Relaxed crystal structures

Ca4As2Se (R-3m), relaxed in r2SCAN:
{"group": "R-3m", "cell": {"a": 4.603, "c": 32.071}, "sites": [["Ca", "6c", 0, 0, 0.1314], ["Ca", "6c", 0, 0, 0.3823], ["As", "6c", 0, 0, 0.2302], ["Se", "3a", 0, 0, 0]]}

Y4As2Se3 (C2/m), relaxed in r2SCAN:
{"group": "I2/m", "cell": {"a": 9.148, "b": 5.763, "c": 9.267, "beta": 89.83}, "sites": [["Y", "4i", 0.3944, 0, 0.2114], ["Y", "4i", 0.8016, 0, 0.4024], ["As", "4i", 0.1016, 0, 0.3082], ["Se", "4i", 0.3076, 0, 0.8937], ["Se", "2b", 0, 0.5, 0]]}

Ba4As2Se (Pbam), relaxed in r2SCAN:
{"group": "Pbam", "cell": {"a": 8.334, "b": 13.426, "c": 4.94}, "sites": [["Ba", "4h", 0.2573, 0.0423, 0.5], ["Ba", "4g", 0.3495, 0.2812, 0], ["As", "4h", 0.0799, 0.317, 0.5], ["Se", "2a", 0, 0, 0]]}

Ca4As2Se (I-42d), relaxed in r2SCAN:
{"group": "I-42d", "cell": {"a": 8.915, "c": 8.911}, "sites": [["Ca", "16e", 0.0707, 0.3198, 0.9379], ["As", "8d", 0.3676, 0.25, 0.125], ["Se", "4a", 0, 0, 0]]}

Ba4As2Se (I-42d), relaxed in r2SCANh:
{"group": "I-42d", "cell": {"a": 9.987, "c": 9.95}, "sites": [["Ba", "16e", 0.0693, 0.3184, 0.9377], ["As", "8d", 0.3708, 0.25, 0.125], ["Se", "4a", 0, 0, 0]]}

Ba4As2Se (Cc), relaxed in r2SCAN:
{"group": "Cc", "cell": {"a": 9.997, "b": 14.105, "c": 8.637, "beta": 125.32}, "sites": [["Ba", "4a", 0, 0, 0.134], ["Ba", "4a", 0.6167, 0.251, 0.3716], ["Ba", "4a", 0.825, 0.6791, 0.5005], ["Ba", "4a", 0.5654, 0.0622, 0.0001], ["As", "4a", 0.3106, 0.0617, 0.1238], ["As", "4a", 0.752, 0.873, 0.2533], ["Se", "4a", 0.9413, 0.1888, 0.3776]]}

Ba4As2Se (Pnma), relaxed in r2SCAN:
{"group": "Pnma", "cell": {"a": 13.452, "b": 4.808, "c": 16.682}, "sites": [["Ba", "4c", 0.2313, 0.25, 0.196], ["Ba", "4c", 0.1526, 0.25, 0.4906], ["Ba", "4c", 0.4784, 0.25, 0.7902], ["Ba", "4c", 0.4311, 0.25, 0.4131], ["As", "4c", 0.4389, 0.25, 0.1092], ["As", "4c", 0.3947, 0.25, 0.6037], ["Se", "4c", 0.7395, 0.25, 0.6519]]}
